Relaxed structures: P63/mmc Mg(10-10) on Pbcn W2C(010)

3 cells of Mg(10-10) on 2 of W2C(010), with [0001] along [001]; the film is strained by −0.2% and −0.8% in the plane and +0.4% along its normal. The learned potential PET-MAD placed the film on the substrate, for up to three pairs of terminations. DFT then relaxed up to 6 Å on each side of the interface, with the rest of the substrate held and the rest of the film rigid, and the same atoms of each slab alone.

The interface (C16Mg30W32), relaxed in r2SCAN+rVV10:
78
Lattice="0 5.1941 0 -9.4096 0 0 0 0 38.4" pbc="T T F"
C -7.062 3.896 7.121
C -2.357 3.896 7.121
W -6.066 0.396 7.408
W -1.361 0.396 7.408
W -8.04 2.192 7.411
W -3.335 2.192 7.411
C -4.706 1.294 8.748
C -0.001 1.294 8.748
W -5.897 3.009 8.755
W -1.192 3.009 8.755
W -8.216 4.775 8.757
W -3.511 4.775 8.757
W -5.91 0.425 10.278
W -1.205 0.425 10.278
W -8.207 2.167 10.275
W -3.502 2.167 10.275
C -4.705 3.893 10.264
C 0 3.893 10.264
C -7.057 1.299 11.815
C -2.352 1.299 11.815
W -5.844 3.02 11.789
W -1.139 3.02 11.789
W -8.271 4.77 11.791
W -3.566 4.77 11.791
W -5.85 0.414 13.3
W -1.152 0.41 13.296
W -8.264 2.186 13.292
W -3.554 2.18 13.3
C -7.05 3.893 13.279
C -2.357 3.895 13.28
C -4.694 1.298 14.812
C -0.009 1.297 14.803
W -8.196 4.772 14.831
W -5.911 3.021 14.852
W -1.219 3.023 14.85
W -3.488 4.758 14.866
W -5.879 0.431 16.307
W -1.199 0.435 16.305
W -3.506 2.147 16.322
W -8.217 2.175 16.28
C -4.695 3.891 16.405
C -0.015 3.89 16.365
W -8.066 4.759 17.699
W -6.057 3.056 17.776
W -1.319 3.071 17.809
W -3.348 4.673 17.833
C -7.078 1.321 17.859
C -2.333 1.276 17.935
Mg -0.726 0.792 19.387
Mg -3.879 1.732 19.398
Mg -6.899 1.114 19.93
Mg -8.572 3.564 20.222
Mg -5.227 4.023 20.374
Mg -2.2 3.794 20.557
Mg -8.585 1.175 22.331
Mg -2.245 1.2 22.283
Mg -5.309 1.264 22.379
Mg -6.942 3.819 23.116
Mg -3.793 3.814 23.232
Mg -0.648 3.796 23.213
Mg -6.935 1.213 25.089
Mg -3.798 1.213 25.089
Mg -0.662 1.213 25.089
Mg -8.503 3.81 25.999
Mg -5.367 3.81 25.999
Mg -2.23 3.81 25.999
Mg -8.505 1.213 27.851
Mg -5.369 1.213 27.851
Mg -2.232 1.213 27.851
Mg -6.938 3.809 28.712
Mg -3.802 3.809 28.712
Mg -0.665 3.809 28.712
Mg -6.939 1.211 30.632
Mg -3.803 1.211 30.632
Mg -0.666 1.211 30.632
Mg -8.508 3.808 31.41
Mg -5.371 3.808 31.41
Mg -2.235 3.808 31.41

The strained slab of P63/mmc Mg(10-10) alone (Mg30), relaxed in r2SCAN+rVV10:
30
Lattice="0 5.1941 0 -9.4096 0 0 0 0 25.6" pbc="T T F"
Mg -6.926 1.203 6.898
Mg -3.79 1.203 6.898
Mg -0.653 1.203 6.898
Mg -8.494 3.8 7.654
Mg -5.358 3.8 7.654
Mg -2.221 3.8 7.654
Mg -8.494 1.203 9.604
Mg -5.357 1.203 9.604
Mg -2.221 1.203 9.604
Mg -6.926 3.8 10.457
Mg -3.789 3.8 10.457
Mg -0.653 3.8 10.457
Mg -6.925 1.203 12.344
Mg -3.789 1.203 12.344
Mg -0.652 1.203 12.344
Mg -8.494 3.8 13.254
Mg -5.357 3.8 13.254
Mg -2.22 3.8 13.254
Mg -8.496 1.204 15.106
Mg -5.359 1.204 15.106
Mg -2.223 1.204 15.106
Mg -6.929 3.799 15.967
Mg -3.792 3.799 15.967
Mg -0.655 3.799 15.967
Mg -6.93 1.201 17.887
Mg -3.793 1.201 17.887
Mg -0.657 1.201 17.887
Mg -8.498 3.798 18.665
Mg -5.361 3.798 18.665
Mg -2.225 3.798 18.665

The interface (C16Mg30W32), relaxed in r2SCAN+rVV10:
78
Lattice="0 5.1941 0 -9.4096 0 0 0 0 38.4" pbc="T T F"
C -7.061 1.294 7.099
C -2.356 1.294 7.099
W -5.804 2.858 7.441
W -1.1 2.858 7.441
W -8.311 4.918 7.442
W -3.607 4.918 7.442
W -5.789 0.4 8.663
W -1.085 0.4 8.663
W -8.322 2.187 8.664
W -3.617 2.187 8.664
C -7.056 3.89 8.672
C -2.351 3.89 8.672
C -4.705 1.295 10.254
C 0 1.295 10.254
W -5.922 3.035 10.259
W -1.218 3.035 10.259
W -8.194 4.747 10.255
W -3.489 4.747 10.255
W -5.921 0.425 11.733
W -1.216 0.425 11.733
W -8.195 2.166 11.734
W -3.49 2.166 11.734
C -4.705 3.893 11.73
C 0 3.893 11.73
C -7.059 1.29 13.294
C -2.349 1.301 13.294
W -5.855 3.031 13.274
W -1.138 3.033 13.277
W -8.271 4.752 13.279
W -3.556 4.757 13.274
W -5.824 0.42 14.737
W -3.583 2.178 14.733
W -1.124 0.439 14.76
W -8.283 2.148 14.763
C -7.058 3.886 14.781
C -2.348 3.901 14.779
C -4.706 1.304 16.322
W -5.946 3.035 16.343
W -1.206 3.018 16.317
W -8.202 4.753 16.319
W -3.452 4.777 16.34
C -0.008 1.283 16.376
W -5.933 0.341 17.617
W -3.471 2.293 17.6
W -1.24 0.331 17.718
W -8.152 2.222 17.687
C -9.407 3.87 17.868
C -4.698 3.919 17.901
Mg -1.338 2.993 19.385
Mg -8.053 4.625 19.384
Mg -3.744 0.037 19.458
Mg -5.558 2.667 19.497
Mg -8.005 1.891 20.618
Mg -1.196 0.505 20.757
Mg -3.479 3.548 22.1
Mg -6.637 3.819 22.299
Mg -0.427 3.421 22.438
Mg -5.186 1.122 23.004
Mg -8.34 0.925 23.363
Mg -2.15 0.952 23.431
Mg -8.293 3.571 25.155
Mg -5.156 3.571 25.155
Mg -2.019 3.571 25.155
Mg -6.724 0.974 26.066
Mg -3.588 0.974 26.066
Mg -0.451 0.974 26.066
Mg -6.726 3.572 27.917
Mg -3.59 3.572 27.917
Mg -0.453 3.572 27.917
Mg -8.296 0.973 28.779
Mg -5.159 0.973 28.779
Mg -2.023 0.973 28.779
Mg -8.297 3.57 30.698
Mg -5.16 3.57 30.698
Mg -2.024 3.57 30.698
Mg -6.729 0.972 31.476
Mg -3.592 0.972 31.476
Mg -0.456 0.972 31.476
